Relaxed surfaces of Rh2ZrSb2Sn (P-42m)

Miller indices refer to the conventional cell with roughly a = 6.3 Å, c = 12.0 Å. A slab's termination, or an adsorbate's site, needn't be the most stable one. Unless it was free, the lattice is the bulk crystal's, which may come from another functional.

A (001) slab (8 Rh, 8 Sb, 4 Sn and 4 Zr atoms), relaxed in RPBE with the first 14 atoms held:
24
Lattice="6.4393 0 0 0 6.4393 0 0 0 25.8728" pbc="T T F"
Rh 3.22 0 6.522
Rh 0 3.22 6.522
Sb 5.396 1.044 7.661
Sn 2.182 2.182 7.657
Sn 4.257 4.257 7.657
Sb 1.044 5.396 7.661
Rh 3.22 0 9.297
Rh 0 3.22 9.297
Zr 4.826 1.613 10.817
Zr 1.613 4.826 10.817
Sb 1.61 1.61 10.868
Sb 4.829 4.829 10.868
Rh 0 0 12.425
Rh 3.22 3.22 12.425
Sb 4.83 1.609 13.978
Sb 1.609 4.83 13.978
Zr 1.611 1.611 14.057
Zr 4.828 4.828 14.057
Rh 3.22 0 15.509
Rh 0 3.22 15.509
Sn 4.832 1.607 17.204
Sn 1.607 4.832 17.204
Sb 1.612 1.612 17.255
Sb 4.827 4.827 17.255

A (001) slab (8 Rh, 8 Sb, 4 Sn and 4 Zr atoms), relaxed in RPBE with the first 16 atoms held:
24
Lattice="6.4393 0 0 0 6.4393 0 0 0 25.8728" pbc="T T F"
Sb 1.609 1.609 6.132
Sb 4.83 4.83 6.132
Sn 4.829 1.61 6.166
Sn 1.61 4.829 6.166
Rh 3.22 0 7.873
Rh 0 3.22 7.873
Zr 1.613 1.613 9.34
Zr 4.826 4.826 9.34
Sb 4.829 1.61 9.391
Sb 1.61 4.829 9.391
Rh 0 0 10.948
Rh 3.22 3.22 10.948
Sb 1.61 1.61 12.504
Sb 4.829 4.829 12.504
Zr 4.826 1.613 12.556
Zr 1.613 4.826 12.556
Rh 3.22 0 14.037
Rh 0 3.22 14.037
Sb 5.394 1.045 15.702
Sn 2.181 2.181 15.699
Sn 4.258 4.258 15.699
Sb 1.045 5.394 15.702
Rh 3.22 0 16.83
Rh 0 3.22 16.83

A (001) slab with H added as an adsorbate (1 H, 8 Rh, 8 Sb, 4 Sn and 4 Zr atoms), relaxed in RPBE with the first 16 atoms held:
25
Lattice="6.4393 0 0 0 6.4393 0 0 0 25.8728" pbc="T T F"
Sb 1.609 1.609 6.132
Sb 4.83 4.83 6.132
Sn 4.829 1.61 6.166
Sn 1.61 4.829 6.166
Rh 3.22 0 7.873
Rh 0 3.22 7.873
Zr 1.613 1.613 9.34
Zr 4.826 4.826 9.34
Sb 4.829 1.61 9.391
Sb 1.61 4.829 9.391
Rh 0 0 10.948
Rh 3.22 3.22 10.948
Sb 1.61 1.61 12.504
Sb 4.829 4.829 12.504
Zr 4.826 1.613 12.556
Zr 1.613 4.826 12.556
Rh 0.012 3.23 14.039
Rh 3.203 6.437 14.024
Sb 5.447 1.013 15.746
Sn 2.193 2.118 15.704
Sn 4.304 4.178 15.714
Sb 1.06 5.325 15.733
Rh 3.28 6.352 16.789
Rh 0.022 3.101 16.899
H 6.217 2.448 18.34

A (001) slab with H added as an adsorbate (1 H, 8 Rh, 8 Sb, 4 Sn and 4 Zr atoms), relaxed in RPBE with the first 16 atoms held:
25
Lattice="6.4393 0 0 0 6.4393 0 0 0 25.8728" pbc="T T F"
Sb 1.609 1.609 6.132
Sb 4.83 4.83 6.132
Sn 4.829 1.61 6.166
Sn 1.61 4.829 6.166
Rh 3.22 0 7.873
Rh 0 3.22 7.873
Zr 1.613 1.613 9.34
Zr 4.826 4.826 9.34
Sb 4.829 1.61 9.391
Sb 1.61 4.829 9.391
Rh 0 0 10.948
Rh 3.22 3.22 10.948
Sb 1.61 1.61 12.504
Sb 4.829 4.829 12.504
Zr 4.826 1.613 12.556
Zr 1.613 4.826 12.556
Rh 6.438 3.258 14.047
Rh 3.258 6.438 14.047
Sn 2.455 2.455 15.342
Sb 5.399 1.087 15.714
Sb 1.087 5.399 15.714
Sn 4.48 4.48 15.991
Rh 2.99 0.375 16.848
Rh 0.375 2.99 16.848
H 1.633 1.633 17.361
